Relaxed crystal structures

TiMnAuP (P4/mmm), relaxed in r2SCAN+rVV10:
{"group": "P4/mmm", "cell": {"a": 3.458, "c": 10.551}, "sites": [["Ti", "2g", 0, 0, 0.2888], ["Mn", "2e", 0, 0.5, 0.5], ["Au", "2h", 0.5, 0.5, 0.1205], ["P", "2h", 0.5, 0.5, 0.3492]]}

TiMnAuP (Amm2), relaxed in r2SCAN+rVV10:
{"group": "Amm2", "cell": {"a": 3.296, "b": 3.256, "c": 11.843}, "sites": [["Ti", "2a", 0, 0, 0], ["P", "2b", 0.5, 0, 0.5738], ["Mn", "2a", 0, 0, 0.7227], ["Au", "2b", 0.5, 0, 0.3483]]}

TiMnAuP (P4/nmm), relaxed in r2SCAN+rVV10:
{"group": "P4/nmm", "origin": 2, "cell": {"a": 3.521, "c": 9.089}, "sites": [["Mn", "2a", 0.75, 0.25, 0], ["P", "2c", 0.25, 0.25, 0.1651], ["Ti", "2c", 0.25, 0.25, 0.7543], ["Au", "2c", 0.25, 0.25, 0.4334]]}

TiP (I41md), relaxed in r2SCAN+rVV10:
{"group": "I4_1md", "cell": {"a": 3.297, "c": 11.419}, "sites": [["Ti", "4a", 0, 0, 0], ["P", "4a", 0, 0, 0.415]]}

TiMnAuP (Pm), relaxed in r2SCAN+rVV10:
{"group": "Pm", "cell": {"a": 6.036, "b": 3.438, "c": 61.201, "beta": 90.36}, "sites": [["Ti", "1a", 0.3333, 0, 0], ["Ti", "1b", 0.8509, 0.5, 0.0029], ["P", "1a", 0.6742, 0, 0.0249], ["P", "1b", 0.1838, 0.5, 0.0254], ["Ti", "1a", 0.35, 0, 0.0516], ["Ti", "1b", 0.8458, 0.5, 0.0515], ["P", "1a", 0.0176, 0, 0.0737], ["P", "1b", 0.5173, 0.5, 0.074], ["Ti", "1a", 0.6871, 0, 0.0965], ["Ti", "1b", 0.1862, 0.5, 0.0965], ["P", "1a", 0.356, 0, 0.1219], ["P", "1b", 0.8563, 0.5, 0.1219], ["Ti", "1a", 0.6899, 0, 0.1475], ["Ti", "1b", 0.1902, 0.5, 0.1475], ["P", "1a", 0.0237, 0, 0.1698], ["P", "1b", 0.5237, 0.5, 0.1699], ["Ti", "1a", 0.3573, 0, 0.1922], ["Ti", "1b", 0.8574, 0.5, 0.1922], ["P", "1a", 0.6912, 0, 0.2178], ["P", "1b", 0.1912, 0.5, 0.2178], ["Ti", "1a", 0.3607, 0, 0.2434], ["Ti", "1b", 0.8604, 0.5, 0.2434], ["P", "1a", 0.0299, 0, 0.2657], ["P", "1b", 0.5298, 0.5, 0.2657], ["Ti", "1a", 0.6991, 0, 0.2881], ["Ti", "1b", 0.1989, 0.5, 0.2881], ["P", "1a", 0.3684, 0, 0.3136], ["P", "1b", 0.8684, 0.5, 0.3137], ["Ti", "1a", 0.7017, 0, 0.3392], ["Ti", "1b", 0.2029, 0.5, 0.3392], ["P", "1a", 0.0354, 0, 0.3615], ["P", "1b", 0.5365, 0.5, 0.3617], ["Ti", "1a", 0.3676, 0, 0.384], ["Ti", "1b", 0.8715, 0.5, 0.3841], ["P", "1a", 0.7028, 0, 0.4093], ["P", "1b", 0.2041, 0.5, 0.4098], ["Ti", "1a", 0.3832, 0, 0.4347], ["Ti", "1b", 0.8587, 0.5, 0.4349], ["P", "1a", 0.0492, 0, 0.4558], ["P", "1b", 0.5345, 0.5, 0.4616], ["Mn", "1a", 0.3153, 0, 0.483], ["Mn", "1a", 0.7712, 0, 0.4806], ["Au", "1b", 0.0456, 0.5, 0.5073], ["Au", "1b", 0.5543, 0.5, 0.5101], ["Mn", "1a", 0.2949, 0, 0.5335], ["Mn", "1a", 0.8074, 0, 0.5338], ["Au", "1b", 0.0533, 0.5, 0.5598], ["Au", "1b", 0.5518, 0.5, 0.5596], ["Mn", "1a", 0.3047, 0, 0.5853], ["Mn", "1a", 0.8037, 0, 0.5852], ["Au", "1b", 0.0556, 0.5, 0.6108], ["Au", "1b", 0.5561, 0.5, 0.6109], ["Mn", "1a", 0.3075, 0, 0.6365], ["Mn", "1a", 0.8077, 0, 0.6365], ["Au", "1b", 0.0593, 0.5, 0.6621], ["Au", "1b", 0.5593, 0.5, 0.6622], ["Mn", "1a", 0.3109, 0, 0.6878], ["Mn", "1a", 0.811, 0, 0.6878], ["Au", "1b", 0.0626, 0.5, 0.7134], ["Au", "1b", 0.5626, 0.5, 0.7135], ["Mn", "1a", 0.3142, 0, 0.739], ["Mn", "1a", 0.8141, 0, 0.7391], ["Au", "1b", 0.0657, 0.5, 0.7647], ["Au", "1b", 0.5656, 0.5, 0.7647], ["Mn", "1a", 0.3171, 0, 0.7904], ["Mn", "1a", 0.8174, 0, 0.7903], ["Au", "1b", 0.0688, 0.5, 0.8161], ["Au", "1b", 0.5688, 0.5, 0.816], ["Mn", "1a", 0.3201, 0, 0.8417], ["Mn", "1a", 0.8208, 0, 0.8417], ["Au", "1b", 0.0721, 0.5, 0.8675], ["Au", "1b", 0.5721, 0.5, 0.8672], ["Mn", "1a", 0.3243, 0, 0.8929], ["Mn", "1a", 0.8234, 0, 0.8929], ["Au", "1b", 0.0724, 0.5, 0.9185], ["Au", "1b", 0.5794, 0.5, 0.9186], ["Mn", "1a", 0.3312, 0, 0.9432], ["Mn", "1a", 0.8212, 0, 0.9455], ["Au", "1b", 0.089, 0.5, 0.9675], ["Au", "1b", 0.5615, 0.5, 0.9703]]}

TiMnAuP (Pmm2), relaxed in r2SCAN+rVV10:
{"group": "Pmm2", "cell": {"a": 3.447, "b": 5.981, "c": 61.879}, "sites": [["Ti", "2g", 0, 0.2515, 0], ["Ti", "2h", 0.5, 0.2497, 0.0474], ["Ti", "2g", 0, 0.2499, 0.0966], ["Ti", "2h", 0.5, 0.2502, 0.1457], ["Ti", "2g", 0, 0.25, 0.1946], ["Ti", "2h", 0.5, 0.25, 0.2436], ["Ti", "2g", 0, 0.25, 0.2926], ["Ti", "2h", 0.5, 0.2499, 0.3416], ["Ti", "2g", 0, 0.2502, 0.3907], ["Ti", "2h", 0.5, 0.2497, 0.4394], ["P", "1c", 0.5, 0, 0.0153], ["P", "1a", 0, 0, 0.0641], ["P", "1c", 0.5, 0, 0.1131], ["P", "1a", 0, 0, 0.1621], ["P", "1c", 0.5, 0, 0.2111], ["P", "1a", 0, 0, 0.2601], ["P", "1c", 0.5, 0, 0.3091], ["P", "1a", 0, 0, 0.3581], ["P", "1c", 0.5, 0, 0.407], ["P", "1a", 0, 0, 0.456], ["P", "1b", 0, 0.5, 0.0312], ["P", "1d", 0.5, 0.5, 0.0801], ["P", "1b", 0, 0.5, 0.1291], ["P", "1d", 0.5, 0.5, 0.1782], ["P", "1b", 0, 0.5, 0.2271], ["P", "1d", 0.5, 0.5, 0.2761], ["P", "1b", 0, 0.5, 0.3251], ["P", "1d", 0.5, 0.5, 0.3741], ["P", "1b", 0, 0.5, 0.4229], ["P", "1d", 0.5, 0.5, 0.472], ["Mn", "2g", 0, 0.2488, 0.4862], ["Mn", "2g", 0, 0.2449, 0.5384], ["Mn", "2g", 0, 0.2506, 0.5895], ["Mn", "2g", 0, 0.2496, 0.6406], ["Mn", "2g", 0, 0.2499, 0.6916], ["Mn", "2g", 0, 0.2501, 0.7426], ["Mn", "2g", 0, 0.25, 0.7937], ["Mn", "2g", 0, 0.25, 0.8447], ["Mn", "2g", 0, 0.2503, 0.8957], ["Mn", "2g", 0, 0.2551, 0.9469], ["Au", "1c", 0.5, 0, 0.5123], ["Au", "1d", 0.5, 0.5, 0.5148], ["Au", "1c", 0.5, 0, 0.5641], ["Au", "1d", 0.5, 0.5, 0.5641], ["Au", "1c", 0.5, 0, 0.6149], ["Au", "1d", 0.5, 0.5, 0.6152], ["Au", "1c", 0.5, 0, 0.6661], ["Au", "1d", 0.5, 0.5, 0.6662], ["Au", "1c", 0.5, 0, 0.7171], ["Au", "1d", 0.5, 0.5, 0.7171], ["Au", "1c", 0.5, 0, 0.7681], ["Au", "1d", 0.5, 0.5, 0.7682], ["Au", "1c", 0.5, 0, 0.8192], ["Au", "1d", 0.5, 0.5, 0.8192], ["Au", "1c", 0.5, 0, 0.8701], ["Au", "1d", 0.5, 0.5, 0.8702], ["Au", "1c", 0.5, 0, 0.9211], ["Au", "1d", 0.5, 0.5, 0.9214], ["Au", "1c", 0.5, 0, 0.9706], ["Au", "1d", 0.5, 0.5, 0.9742]]}

TiMnAuP (P4/nmm), relaxed in r2SCAN+rVV10:
{"group": "P4/nmm", "origin": 2, "cell": {"a": 3.471, "c": 99.385}, "sites": [["Mn", "2a", 0.75, 0.25, 0], ["Mn", "4f", 0.75, 0.25, 0.115], ["Mn", "4f", 0.75, 0.25, 0.255], ["P", "2c", 0.25, 0.25, 0.0163], ["Ti", "2c", 0.25, 0.25, 0.9779], ["Ti", "2c", 0.25, 0.25, 0.0421], ["P", "2c", 0.25, 0.25, 0.9533], ["P", "2c", 0.25, 0.25, 0.0683], ["Ti", "2c", 0.25, 0.25, 0.9271], ["Ti", "2c", 0.25, 0.25, 0.0929], ["P", "2c", 0.25, 0.25, 0.9013], ["P", "2c", 0.25, 0.25, 0.1314], ["Ti", "2c", 0.25, 0.25, 0.8632], ["Ti", "2c", 0.25, 0.25, 0.1581], ["P", "2c", 0.25, 0.25, 0.8394], ["P", "2c", 0.25, 0.25, 0.185], ["Ti", "2c", 0.25, 0.25, 0.8148], ["Ti", "2c", 0.25, 0.25, 0.2115], ["P", "2c", 0.25, 0.25, 0.7904], ["P", "2c", 0.25, 0.25, 0.2385], ["Ti", "2c", 0.25, 0.25, 0.7668], ["P", "2c", 0.25, 0.25, 0.7295], ["Ti", "2c", 0.25, 0.25, 0.2776], ["Au", "2c", 0.25, 0.25, 0.7047], ["Mn", "2c", 0.25, 0.25, 0.3093], ["Au", "2c", 0.25, 0.25, 0.677], ["Au", "2c", 0.25, 0.25, 0.3377], ["Mn", "2c", 0.25, 0.25, 0.6485], ["Au", "2c", 0.25, 0.25, 0.3654], ["Au", "2c", 0.25, 0.25, 0.6199], ["Mn", "2c", 0.25, 0.25, 0.394], ["Au", "2c", 0.25, 0.25, 0.5922], ["Au", "2c", 0.25, 0.25, 0.4225], ["Mn", "2c", 0.25, 0.25, 0.5636], ["Au", "2c", 0.25, 0.25, 0.4502], ["Au", "2c", 0.25, 0.25, 0.5351], ["Mn", "2c", 0.25, 0.25, 0.4788], ["Au", "2c", 0.25, 0.25, 0.5074]]}

TiMnAuP (Pm), relaxed in r2SCAN+rVV10:
{"group": "Pm", "cell": {"a": 6.143, "b": 3.483, "c": 56.653, "beta": 90.12}, "sites": [["Ti", "1a", 0.475, 0, 0.993], ["Ti", "1a", 0.9683, 0, 0.0065], ["P", "1b", 0.2529, 0.5, 0.0145], ["Mn", "1b", 0.6468, 0.5, 0.0207], ["Mn", "1a", 0.3652, 0, 0.0383], ["P", "1a", 0.7471, 0, 0.0462], ["Ti", "1b", 0.0366, 0.5, 0.0524], ["Ti", "1b", 0.541, 0.5, 0.0714], ["P", "1a", 0.2454, 0, 0.0773], ["Mn", "1a", 0.8653, 0, 0.086], ["Mn", "1b", 0.1404, 0.5, 0.1017], ["P", "1b", 0.7607, 0.5, 0.1107], ["Ti", "1a", 0.4669, 0, 0.1162], ["Ti", "1a", 0.9676, 0, 0.1355], ["P", "1b", 0.2615, 0.5, 0.141], ["Mn", "1b", 0.6413, 0.5, 0.15], ["Mn", "1a", 0.3663, 0, 0.1658], ["P", "1a", 0.7475, 0, 0.1744], ["Ti", "1b", 0.043, 0.5, 0.1801], ["Ti", "1b", 0.5417, 0.5, 0.1994], ["P", "1a", 0.2526, 0, 0.2058], ["Mn", "1a", 0.8685, 0, 0.2132], ["Mn", "1b", 0.1479, 0.5, 0.2298], ["P", "1b", 0.7565, 0.5, 0.2374], ["Ti", "1a", 0.4735, 0, 0.2483], ["Ti", "1a", 0.9698, 0, 0.2599], ["P", "1b", 0.2376, 0.5, 0.2706], ["P", "1a", 0.698, 0, 0.2897], ["Ti", "1b", -0.0375, 0.5, 0.3063], ["Ti", "1b", 0.4652, 0.5, 0.308], ["P", "1a", 0.211, 0, 0.3242], ["P", "1b", 0.7147, 0.5, 0.3423], ["Ti", "1a", -0.0364, 0, 0.3591], ["Ti", "1a", 0.4621, 0, 0.3594], ["P", "1b", 0.2126, 0.5, 0.3769], ["P", "1a", 0.7146, 0, 0.3946], ["Ti", "1b", -0.0357, 0.5, 0.4122], ["Ti", "1b", 0.4648, 0.5, 0.4119], ["P", "1a", 0.2151, 0, 0.4294], ["P", "1b", 0.7145, 0.5, 0.4472], ["Ti", "1a", -0.0349, 0, 0.4647], ["Ti", "1a", 0.4656, 0, 0.4648], ["P", "1b", 0.2155, 0.5, 0.4819], ["P", "1a", 0.7161, 0, 0.4997], ["Ti", "1b", -0.0331, 0.5, 0.517], ["Ti", "1b", 0.4658, 0.5, 0.517], ["P", "1a", 0.2167, 0, 0.534], ["P", "1b", 0.7168, 0.5, 0.5522], ["Mn", "1a", -0.0244, 0, 0.5672], ["Mn", "1a", 0.4588, 0, 0.5672], ["Au", "1b", 0.2175, 0.5, 0.5953], ["Au", "1b", 0.7176, 0.5, 0.5971], ["Mn", "1a", -0.0292, 0, 0.6229], ["Mn", "1a", 0.4651, 0, 0.6229], ["Au", "1b", 0.2184, 0.5, 0.6477], ["Au", "1b", 0.7184, 0.5, 0.6481], ["Au", "1a", -0.0294, 0, 0.6773], ["Au", "1a", 0.4671, 0, 0.6773], ["Mn", "1b", 0.2193, 0.5, 0.703], ["Mn", "1b", 0.7193, 0.5, 0.7025], ["Au", "1a", -0.0312, 0, 0.7281], ["Au", "1a", 0.4706, 0, 0.7281], ["Au", "1b", 0.2202, 0.5, 0.7572], ["Au", "1b", 0.7201, 0.5, 0.7574], ["Mn", "1a", -0.0294, 0, 0.7827], ["Mn", "1a", 0.4706, 0, 0.7827], ["Au", "1b", 0.2208, 0.5, 0.8079], ["Au", "1b", 0.7212, 0.5, 0.8081], ["Au", "1a", -0.0275, 0, 0.8374], ["Au", "1a", 0.4704, 0, 0.8373], ["Mn", "1b", 0.2216, 0.5, 0.8629], ["Mn", "1b", 0.7221, 0.5, 0.8624], ["Au", "1a", 0.9691, 0, 0.8882], ["Au", "1a", 0.4753, 0, 0.888], ["Au", "1b", 0.2236, 0.5, 0.9168], ["Au", "1b", 0.7215, 0.5, 0.918], ["Mn", "1a", 0.9702, 0, 0.9419], ["Mn", "1a", 0.4766, 0, 0.9423], ["Au", "1b", 0.2143, 0.5, 0.9677], ["Au", "1b", 0.751, 0.5, 0.9719]]}

TiMnAuP (P21/m), relaxed in r2SCAN+rVV10:
{"group": "P2_1/m", "cell": {"a": 6.15, "b": 3.458, "c": 53.246, "beta": 90.58}, "sites": [["Mn", "2e", 0.1381, 0.25, 0.0083], ["P", "2e", 0.7593, 0.25, 0.018], ["Ti", "2e", 0.4651, 0.75, 0.0236], ["Ti", "2e", 0.9668, 0.75, 0.0445], ["P", "2e", 0.262, 0.25, 0.0501], ["Mn", "2e", 0.6425, 0.25, 0.0598], ["Mn", "2e", 0.3692, 0.75, 0.0764], ["P", "2e", 0.7497, 0.75, 0.0861], ["Ti", "2e", 0.0449, 0.25, 0.0917], ["Ti", "2e", 0.5466, 0.25, 0.1126], ["P", "2e", 0.2524, 0.75, 0.1182], ["Mn", "2e", 0.8735, 0.75, 0.1279], ["Mn", "2e", 0.1498, 0.25, 0.1445], ["P", "2e", 0.7708, 0.25, 0.1542], ["Ti", "2e", 0.4767, 0.75, 0.1598], ["Ti", "2e", 0.9786, 0.75, 0.1806], ["P", "2e", 0.2738, 0.25, 0.1863], ["Mn", "2e", 0.6539, 0.25, 0.1961], ["Mn", "2e", 0.3809, 0.75, 0.2126], ["P", "2e", 0.7613, 0.75, 0.2223], ["Ti", "2e", 0.0571, 0.25, 0.2279], ["Ti", "2e", 0.5588, 0.25, 0.249], ["P", "2e", 0.2648, 0.75, 0.2544], ["Mn", "2e", 0.8855, 0.75, 0.2639], ["Mn", "2e", 0.1627, 0.25, 0.2802], ["P", "2e", 0.7865, 0.25, 0.2895], ["Ti", "2e", 0.4844, 0.75, 0.2959], ["Ti", "2e", 0.9952, 0.75, 0.3166], ["P", "2e", 0.2724, 0.25, 0.3222], ["Mn", "2e", 0.3411, 0.75, 0.3597], ["Au", "2e", 0.6556, 0.25, 0.336], ["Au", "2e", 0.8887, 0.75, 0.366], ["Au", "2e", 0.136, 0.25, 0.3937], ["Au", "2e", 0.5909, 0.25, 0.391], ["Au", "2e", 0.3728, 0.75, 0.4248], ["Au", "2e", 0.8612, 0.75, 0.4225], ["Au", "2e", 0.1154, 0.25, 0.454], ["Au", "2e", 0.6256, 0.25, 0.4544], ["Au", "2e", 0.3736, 0.75, 0.4844], ["Au", "2e", 0.8735, 0.75, 0.4849]]}

TiMnAuP (Cm), relaxed in r2SCAN+rVV10:
{"group": "Cm", "cell": {"a": 107.036, "b": 3.454, "c": 6.141, "beta": 91.18}, "sites": [["Ti", "2a", 0.9964, 0, 0.474], ["Ti", "2a", 0.0047, 0, 0.9829], ["P", "2a", 0.5089, 0, 0.2694], ["Mn", "2a", 0.5121, 0, 0.6594], ["Mn", "2a", 0.0215, 0, 0.3839], ["P", "2a", 0.0256, 0, 0.7659], ["Ti", "2a", 0.5289, 0, 0.0576], ["Ti", "2a", 0.539, 0, 0.5643], ["P", "2a", 0.0421, 0, 0.2694], ["Mn", "2a", 0.0467, 0, 0.8908], ["Mn", "2a", 0.555, 0, 0.1685], ["P", "2a", 0.5598, 0, 0.7908], ["Ti", "2a", 0.0627, 0, 0.4974], ["Ti", "2a", 0.073, 0, 1.0009], ["P", "2a", 0.5758, 0, 0.2965], ["Mn", "2a", 0.5807, 0, 0.6783], ["Mn", "2a", 0.0889, 0, 0.4063], ["P", "2a", 0.0938, 0, 0.7877], ["Ti", "2a", 0.5966, 0, 0.0836], ["Ti", "2a", 0.607, 0, 0.5874], ["P", "2a", 0.1097, 0, 0.2934], ["Mn", "2a", 0.1146, 0, 0.9154], ["Mn", "2a", 0.6228, 0, 0.1933], ["P", "2a", 0.6277, 0, 0.8153], ["Ti", "2a", 0.1305, 0, 0.5214], ["Ti", "2a", 0.1409, 0, 0.0252], ["P", "2a", 0.6437, 0, 0.321], ["Mn", "2a", 0.6485, 0, 0.7026], ["Mn", "2a", 0.1568, 0, 0.4305], ["P", "2a", 0.1616, 0, 0.812], ["Ti", "2a", 0.6644, 0, 0.1079], ["Ti", "2a", 0.6748, 0, 0.6116], ["P", "2a", 0.1776, 0, 0.3178], ["Mn", "2a", 0.1824, 0, 0.9397], ["Mn", "2a", 0.6907, 0, 0.2177], ["P", "2a", 0.6955, 0, 0.8397], ["Ti", "2a", 0.1983, 0, 0.5458], ["Ti", "2a", 0.2087, 0, 0.0496], ["P", "2a", 0.7115, 0, 0.3453], ["Mn", "2a", 0.7163, 0, 0.7269], ["Mn", "2a", 0.2246, 0, 0.4549], ["P", "2a", 0.2294, 0, 0.8365], ["Ti", "2a", 0.7322, 0, 0.1322], ["Ti", "2a", 0.7426, 0, 0.6355], ["P", "2a", 0.2454, 0, 0.342], ["Mn", "2a", 0.2502, 0, 0.9645], ["Mn", "2a", 0.7586, 0, 0.2424], ["P", "2a", 0.7632, 0, 0.8638], ["Ti", "2a", 0.2662, 0, 0.5691], ["Ti", "2a", 0.2766, 0, 0.0744], ["P", "2a", 0.7797, 0, 0.3665], ["Mn", "2a", 0.7838, 0, 0.752], ["Mn", "2a", 0.2923, 0, 0.4774], ["P", "2a", 0.2968, 0, 0.8671], ["Ti", "2a", 0.8018, 0, 0.1569], ["Ti", "2a", 0.8089, 0, 0.6584], ["P", "2a", 0.3137, 0, 0.3857], ["P", "2a", 0.8245, 0, 0.9407], ["Mn", "2a", 0.333, 0, 0.1826], ["Mn", "2a", 0.3316, 0, 0.6692], ["Au", "2a", 0.8458, 0, 0.4368], ["Au", "2a", 0.848, 0, 0.9198], ["Au", "2a", 0.362, 0, 0.1944], ["Au", "2a", 0.3628, 0, 0.674], ["Au", "2a", 0.8782, 0, 0.435], ["Au", "2a", 0.8773, 0, 0.9446], ["Au", "2a", 0.3932, 0, 0.1925], ["Au", "2a", 0.3927, 0, 0.6983], ["Au", "2a", 0.9083, 0, 0.4549], ["Au", "2a", 0.9083, 0, 0.9468], ["Au", "2a", 0.4232, 0, 0.2042], ["Au", "2a", 0.4238, 0, 0.7088], ["Au", "2a", 0.9385, 0, 0.4552], ["Au", "2a", 0.9391, 0, 0.9691], ["Au", "2a", 0.4546, 0, 0.2253], ["Au", "2a", 0.4534, 0, 0.7104], ["Au", "2a", 0.9702, 0, 0.4924], ["Au", "2a", 0.9687, 0, 0.9573], ["Au", "2a", 0.4834, 0, 0.2138], ["Au", "2a", 0.4871, 0, 0.7631]]}

TiMnAuP (P4/nmm), relaxed in r2SCAN+rVV10:
{"group": "P4/nmm", "origin": 2, "cell": {"a": 3.493, "c": 56.574}, "sites": [["Ti", "2c", 0.25, 0.25, 0.0392], ["Ti", "2c", 0.25, 0.25, 0.152], ["Ti", "2c", 0.25, 0.25, 0.3591], ["Ti", "2c", 0.25, 0.25, 0.4734], ["Ti", "2c", 0.25, 0.25, 0.5621], ["Ti", "2c", 0.25, 0.25, 0.9272], ["Mn", "2a", 0.75, 0.25, 0], ["Mn", "2c", 0.25, 0.25, 0.7194], ["Mn", "4f", 0.75, 0.25, 0.112], ["Mn", "4f", 0.75, 0.25, 0.3994], ["Au", "2c", 0.25, 0.25, 0.205], ["Au", "2c", 0.25, 0.25, 0.2571], ["Au", "2c", 0.25, 0.25, 0.306], ["Au", "2c", 0.25, 0.25, 0.6703], ["Au", "2c", 0.25, 0.25, 0.7683], ["Au", "2c", 0.25, 0.25, 0.8186], ["P", "2c", 0.25, 0.25, 0.0838], ["P", "2c", 0.25, 0.25, 0.4281], ["P", "2c", 0.25, 0.25, 0.5191], ["P", "2c", 0.25, 0.25, 0.6273], ["P", "2c", 0.25, 0.25, 0.8612], ["P", "2c", 0.25, 0.25, 0.9717]]}
